Relaxed structures: P63/mmc Ti(0001) on P-4m2 AlInAs2(100) [zincblende (110)]

16 cells of Ti(0001) on 5 of AlInAs2(100), with [11-20] along [001]; the film is strained by +2.0% and +0.7% in the plane and −0.8% along its normal. The learned potential PET-MAD placed the film on the substrate, for up to three pairs of terminations. DFT then relaxed up to 6 Å on each side of the interface, with the rest of the substrate held and the rest of the film rigid, and the same atoms of each slab alone.

The interface (Al30As60In30Ti80), relaxed in r2SCAN+rVV10:
200
Lattice="0 5.8982 0 -20.699 0 0 0 0 48" pbc="T T F"
As -18.631 4.077 6.958
As -14.491 4.077 6.958
As -10.351 4.077 6.958
As -6.212 4.077 6.958
As -2.072 4.077 6.958
In -16.561 5.458 7.612
In -12.421 5.458 7.612
In -8.281 5.458 7.612
In -4.142 5.458 7.612
In -0.002 5.458 7.612
Al -18.627 2.947 9.139
Al -14.488 2.947 9.139
Al -10.348 2.947 9.139
Al -6.208 2.947 9.139
Al -2.068 2.947 9.139
As -16.558 1.599 9.204
As -12.418 1.599 9.204
As -8.278 1.599 9.204
As -4.139 1.599 9.204
As 0.001 1.599 9.204
As -18.626 4.267 11.261
As -14.486 4.267 11.261
As -10.346 4.267 11.261
As -6.206 4.267 11.261
As -2.066 4.267 11.261
In -20.695 5.884 11.3
In -16.555 5.884 11.3
In -12.415 5.884 11.3
In -8.275 5.884 11.3
In -4.136 5.884 11.3
As -16.559 1.601 13.345
As -12.419 1.601 13.345
As -8.28 1.601 13.345
As -4.14 1.601 13.345
As 0 1.601 13.345
Al -18.629 2.949 13.345
Al -14.489 2.949 13.345
Al -10.35 2.949 13.345
Al -6.21 2.949 13.345
Al -2.07 2.949 13.345
In -16.559 0 15.415
In -12.419 0 15.415
In -8.28 0 15.415
In -4.14 0 15.415
In 0 0 15.415
As -18.629 4.297 15.415
As -14.489 4.297 15.415
As -10.35 4.297 15.415
As -6.21 4.297 15.415
As -2.07 4.297 15.415
As -16.559 1.601 17.485
As -12.419 1.601 17.485
As -8.28 1.601 17.485
As -4.14 1.601 17.485
As 0 1.601 17.485
Al -18.629 2.949 17.485
Al -14.489 2.949 17.485
Al -10.35 2.949 17.485
Al -6.21 2.949 17.485
Al -2.07 2.949 17.485
In -16.559 0 19.555
In -12.419 0 19.555
In -8.28 0 19.555
In -4.14 0 19.555
In 0 0 19.555
As -18.629 4.297 19.555
As -14.489 4.297 19.555
As -10.35 4.297 19.555
As -6.21 4.297 19.555
As -2.07 4.297 19.555
As -16.559 1.601 21.625
As -12.419 1.601 21.625
As -8.28 1.601 21.625
As -4.14 1.601 21.625
As 0 1.601 21.625
Al -18.629 2.949 21.625
Al -14.489 2.949 21.625
Al -10.35 2.949 21.625
Al -6.21 2.949 21.625
Al -2.07 2.949 21.625
In -16.559 0 23.694
In -12.419 0 23.694
In -8.28 0 23.694
In -4.14 0 23.694
In 0 0 23.694
As -18.629 4.297 23.694
As -14.489 4.297 23.694
As -10.35 4.297 23.694
As -6.21 4.297 23.694
As -2.07 4.297 23.694
As -12.461 1.643 25.749
As -20.644 1.742 25.698
As -8.269 1.651 25.739
Al -14.68 2.826 25.683
Al -18.393 2.861 25.701
Al -10.375 2.935 25.74
Al -6.163 2.945 25.733
Al -2.118 2.904 25.7
As -4.152 1.536 25.828
As -16.553 1.301 26.004
In -20.601 5.821 27.486
As -18.565 4.254 27.748
As -14.557 4.294 27.68
As -2.042 4.333 27.664
In -8.289 5.846 27.687
In -12.484 5.855 27.723
As -10.371 4.281 27.797
As -6.136 4.356 27.761
In -4.048 0.103 28.063
In -16.5 5.404 29.165
Al -14.148 3.239 29.809
As -8.477 1.317 29.945
Al -19.303 3.322 29.893
Al -6.751 3.322 29.858
Al -1.619 3.572 29.933
As -0.012 0.109 30.118
As -12.82 1.129 30.07
As -3.72 1.893 30.091
As -16.827 2.381 30.134
Al -10.045 3.347 30.053
Ti -15.402 1.111 31.814
Ti -10.465 1.132 31.811
Ti -18.178 5.849 31.752
Ti -2.502 5.787 31.847
Ti -5.304 1.179 31.923
Ti -7.843 5.517 31.909
Ti -0.011 1.619 32.035
Ti -15.608 4.142 31.99
Ti -5.263 4.099 32.045
Ti -20.664 4.34 32.036
Ti -12.938 5.414 32.002
Ti -12.806 2.688 32.11
Ti -7.868 2.691 32.12
Ti -2.652 2.868 32.239
Ti -18.189 2.843 32.282
Ti -10.425 4.213 32.441
Ti -4.23 5.649 34.114
Ti -12.017 1.139 34.187
Ti -17.16 1.244 34.191
Ti -6.872 1.151 34.195
Ti -1.72 1.213 34.245
Ti -14.767 2.712 34.192
Ti -17.282 4.392 34.24
Ti -14.642 5.717 34.189
Ti -19.712 5.859 34.153
Ti -9.571 2.615 34.314
Ti -4.463 2.667 34.265
Ti -6.981 4.224 34.255
Ti -1.728 4.326 34.278
Ti -9.411 5.777 34.278
Ti -19.949 2.843 34.37
Ti -12.209 4.191 34.398
Ti -15.582 1.279 36.545
Ti -10.407 1.279 36.545
Ti -5.232 1.279 36.545
Ti -0.058 1.279 36.545
Ti -18.169 2.753 36.545
Ti -12.994 2.753 36.545
Ti -7.82 2.753 36.545
Ti -2.645 2.753 36.545
Ti -15.582 4.228 36.545
Ti -10.407 4.228 36.545
Ti -5.232 4.228 36.545
Ti -0.058 4.228 36.545
Ti -18.169 5.702 36.545
Ti -12.994 5.702 36.545
Ti -7.82 5.702 36.545
Ti -2.645 5.702 36.545
Ti -17.268 1.276 38.883
Ti -12.094 1.276 38.883
Ti -6.919 1.276 38.883
Ti -1.744 1.276 38.883
Ti -19.856 2.75 38.883
Ti -14.681 2.75 38.883
Ti -9.506 2.75 38.883
Ti -4.332 2.75 38.883
Ti -17.268 4.225 38.883
Ti -12.094 4.225 38.883
Ti -6.919 4.225 38.883
Ti -1.744 4.225 38.883
Ti -19.856 5.699 38.883
Ti -14.681 5.699 38.883
Ti -9.506 5.699 38.883
Ti -4.332 5.699 38.883
Ti -15.57 1.274 41.037
Ti -10.395 1.274 41.037
Ti -5.22 1.274 41.037
Ti -0.046 1.274 41.037
Ti -18.157 2.748 41.037
Ti -12.983 2.748 41.037
Ti -7.808 2.748 41.037
Ti -2.633 2.748 41.037
Ti -15.57 4.223 41.037
Ti -10.395 4.223 41.037
Ti -5.22 4.223 41.037
Ti -0.046 4.223 41.037
Ti -18.157 5.697 41.037
Ti -12.983 5.697 41.037
Ti -7.808 5.697 41.037
Ti -2.633 5.697 41.037

The strained slab of P63/mmc Ti(0001) alone (Ti80), relaxed in r2SCAN+rVV10:
80
Lattice="0 5.8982 0 -20.699 0 0 0 0 22.4" pbc="T T F"
Ti -15.526 1.359 6.736
Ti -10.354 1.359 6.737
Ti -5.175 1.36 6.735
Ti -0.004 1.357 6.737
Ti -18.116 2.834 6.734
Ti -12.943 2.832 6.738
Ti -7.768 2.835 6.736
Ti -2.596 2.831 6.736
Ti -15.528 4.306 6.738
Ti -10.352 4.309 6.736
Ti -5.179 4.304 6.739
Ti -0.001 4.308 6.737
Ti -18.118 5.781 6.737
Ti -12.942 5.784 6.734
Ti -7.767 5.779 6.735
Ti -2.591 5.787 6.735
Ti -17.223 1.359 8.862
Ti -12.048 1.358 8.864
Ti -6.874 1.358 8.86
Ti -1.698 1.36 8.864
Ti -19.81 2.832 8.864
Ti -14.636 2.832 8.866
Ti -9.463 2.834 8.864
Ti -4.286 2.832 8.867
Ti -17.224 4.307 8.863
Ti -12.049 4.309 8.862
Ti -6.874 4.309 8.864
Ti -1.7 4.308 8.861
Ti -19.811 5.782 8.865
Ti -14.635 5.782 8.863
Ti -9.46 5.784 8.864
Ti -4.287 5.782 8.863
Ti -15.534 1.359 11.202
Ti -10.36 1.359 11.202
Ti -5.185 1.359 11.202
Ti -0.01 1.359 11.202
Ti -18.122 2.833 11.202
Ti -12.947 2.833 11.202
Ti -7.772 2.833 11.202
Ti -2.598 2.833 11.202
Ti -15.534 4.308 11.202
Ti -10.36 4.308 11.202
Ti -5.185 4.308 11.202
Ti -0.01 4.308 11.202
Ti -18.122 5.783 11.202
Ti -12.947 5.783 11.202
Ti -7.772 5.783 11.202
Ti -2.598 5.783 11.202
Ti -17.221 1.356 13.54
Ti -12.046 1.356 13.54
Ti -6.872 1.356 13.54
Ti -1.697 1.356 13.54
Ti -19.809 2.83 13.54
Ti -14.634 2.83 13.54
Ti -9.459 2.83 13.54
Ti -4.284 2.83 13.54
Ti -17.221 4.305 13.54
Ti -12.046 4.305 13.54
Ti -6.872 4.305 13.54
Ti -1.697 4.305 13.54
Ti -19.809 5.779 13.54
Ti -14.634 5.779 13.54
Ti -9.459 5.779 13.54
Ti -4.284 5.779 13.54
Ti -15.523 1.354 15.694
Ti -10.348 1.354 15.694
Ti -5.173 1.354 15.694
Ti 0.002 1.354 15.694
Ti -18.11 2.829 15.694
Ti -12.935 2.829 15.694
Ti -7.761 2.829 15.694
Ti -2.586 2.829 15.694
Ti -15.523 4.303 15.694
Ti -10.348 4.303 15.694
Ti -5.173 4.303 15.694
Ti 0.002 4.303 15.694
Ti -18.11 5.778 15.694
Ti -12.935 5.778 15.694
Ti -7.761 5.778 15.694
Ti -2.586 5.778 15.694

The interface (Al30As60In30Ti80), relaxed in r2SCAN+rVV10:
200
Lattice="0 5.8982 0 -20.699 0 0 0 0 48" pbc="T T F"
As -16.563 1.471 6.812
As -12.423 1.471 6.812
As -8.284 1.471 6.812
As -4.144 1.471 6.812
As -0.004 1.471 6.812
Al -18.633 2.555 7.555
Al -14.493 2.555 7.555
Al -10.353 2.555 7.555
Al -6.213 2.555 7.555
Al -2.074 2.555 7.555
In -16.557 0.035 9.044
In -12.418 0.035 9.044
In -8.278 0.035 9.044
In -4.138 0.035 9.044
In 0.002 0.035 9.044
As -18.629 4.321 9.223
As -14.489 4.321 9.223
As -10.349 4.321 9.223
As -6.209 4.321 9.223
As -2.07 4.321 9.223
As -16.559 1.577 11.21
As -12.42 1.577 11.21
As -8.28 1.577 11.21
As -4.14 1.577 11.21
As 0 1.577 11.21
Al -18.629 2.933 11.265
Al -14.489 2.933 11.265
Al -10.35 2.933 11.265
Al -6.21 2.933 11.265
Al -2.07 2.933 11.265
In -16.559 0 13.308
In -12.419 0 13.308
In -8.28 0 13.308
In -4.14 0 13.308
In 0 0 13.308
As -18.629 4.297 13.308
As -14.489 4.297 13.308
As -10.35 4.297 13.308
As -6.21 4.297 13.308
As -2.07 4.297 13.308
As -16.559 1.601 15.378
As -12.419 1.601 15.378
As -8.28 1.601 15.378
As -4.14 1.601 15.378
As 0 1.601 15.378
Al -18.629 2.949 15.378
Al -14.489 2.949 15.378
Al -10.35 2.949 15.378
Al -6.21 2.949 15.378
Al -2.07 2.949 15.378
In -16.559 0 17.448
In -12.419 0 17.448
In -8.28 0 17.448
In -4.14 0 17.448
In 0 0 17.448
As -18.629 4.297 17.448
As -14.489 4.297 17.448
As -10.35 4.297 17.448
As -6.21 4.297 17.448
As -2.07 4.297 17.448
As -16.559 1.601 19.517
As -12.419 1.601 19.517
As -8.28 1.601 19.517
As -4.14 1.601 19.517
As 0 1.601 19.517
Al -18.629 2.949 19.517
Al -14.489 2.949 19.517
Al -10.35 2.949 19.517
Al -6.21 2.949 19.517
Al -2.07 2.949 19.517
In -16.559 0 21.587
In -12.419 0 21.587
In -8.28 0 21.587
In -4.14 0 21.587
In 0 0 21.587
As -18.629 4.297 21.587
As -14.489 4.297 21.587
As -10.35 4.297 21.587
As -6.21 4.297 21.587
As -2.07 4.297 21.587
As -16.559 1.601 23.657
As -12.419 1.601 23.657
As -8.28 1.601 23.657
As -4.14 1.601 23.657
As 0 1.601 23.657
Al -18.629 2.949 23.657
Al -14.489 2.949 23.657
Al -10.35 2.949 23.657
Al -6.21 2.949 23.657
Al -2.07 2.949 23.657
In -16.545 5.824 25.649
In 0 5.804 25.649
As -14.461 4.293 25.73
As -6.237 4.283 25.742
As -2.076 4.25 25.748
As -10.347 4.359 25.741
In -4.159 5.824 25.652
In -12.43 0.044 25.76
In -8.262 0.045 25.76
As -18.625 4.246 25.752
As -16.523 1.567 27.644
As -0.004 1.416 27.741
As -4.171 1.558 27.657
Al -2.054 2.78 27.747
As -12.431 1.739 27.776
As -8.264 1.76 27.765
Al -18.653 2.773 27.752
Al -14.535 3.044 27.864
Al -10.36 3.095 27.864
Al -6.145 3.05 27.895
In -16.802 0.292 29.862
In -3.825 0.349 29.909
In -8.325 0.497 29.988
As -14.528 4.397 29.967
As -6.124 4.46 29.968
In -12.459 0.579 30.066
As -18.519 3.332 30.136
As -2.193 3.317 30.142
As -10.393 4.253 30.088
In -0.035 0.445 30.178
Ti -20.643 3.255 31.916
Ti -15.319 2.905 32.003
Ti -5.09 2.957 31.96
Ti -12.798 4.335 31.99
Ti -7.783 4.351 31.996
Ti -17.99 1.667 32.11
Ti -2.385 4.75 32.13
Ti -18.156 4.779 32.103
Ti -15.335 0.039 32.214
Ti -5.263 0.081 32.239
Ti -2.451 1.651 32.156
Ti -10.269 2.8 32.165
Ti -10.251 5.875 32.185
Ti -7.744 1.511 32.496
Ti -12.863 1.573 32.572
Ti -20.672 0.146 32.742
Ti -4.283 1.586 34.345
Ti -1.514 3.133 34.309
Ti -17.056 3.199 34.276
Ti -14.483 4.441 34.307
Ti -9.287 4.369 34.336
Ti -4.189 4.396 34.283
Ti -17.235 0.148 34.389
Ti -6.695 3.084 34.365
Ti -12.007 5.866 34.447
Ti -9.525 1.492 34.486
Ti -14.713 1.596 34.476
Ti -19.7 1.724 34.468
Ti -11.911 3.135 34.471
Ti -19.644 4.413 34.491
Ti -6.875 5.847 34.451
Ti -1.81 0.148 34.555
Ti -20.642 0.095 36.707
Ti -15.467 0.095 36.707
Ti -10.293 0.095 36.707
Ti -5.118 0.095 36.707
Ti -18.055 1.57 36.707
Ti -12.88 1.57 36.707
Ti -7.705 1.57 36.707
Ti -2.53 1.57 36.707
Ti -20.642 3.044 36.707
Ti -15.467 3.044 36.707
Ti -10.293 3.044 36.707
Ti -5.118 3.044 36.707
Ti -18.055 4.519 36.707
Ti -12.88 4.519 36.707
Ti -7.705 4.519 36.707
Ti -2.53 4.519 36.707
Ti -17.154 0.092 39.045
Ti -11.979 0.092 39.045
Ti -6.805 0.092 39.045
Ti -1.63 0.092 39.045
Ti -19.741 1.567 39.045
Ti -14.567 1.567 39.045
Ti -9.392 1.567 39.045
Ti -4.217 1.567 39.045
Ti -17.154 3.041 39.045
Ti -11.979 3.041 39.045
Ti -6.805 3.041 39.045
Ti -1.63 3.041 39.045
Ti -19.741 4.516 39.045
Ti -14.567 4.516 39.045
Ti -9.392 4.516 39.045
Ti -4.217 4.516 39.045
Ti -20.63 0.09 41.199
Ti -15.456 0.09 41.199
Ti -10.281 0.09 41.199
Ti -5.106 0.09 41.199
Ti -18.043 1.565 41.199
Ti -12.868 1.565 41.199
Ti -7.694 1.565 41.199
Ti -2.519 1.565 41.199
Ti -20.63 3.039 41.199
Ti -15.456 3.039 41.199
Ti -10.281 3.039 41.199
Ti -5.106 3.039 41.199
Ti -18.043 4.514 41.199
Ti -12.868 4.514 41.199
Ti -7.694 4.514 41.199
Ti -2.519 4.514 41.199
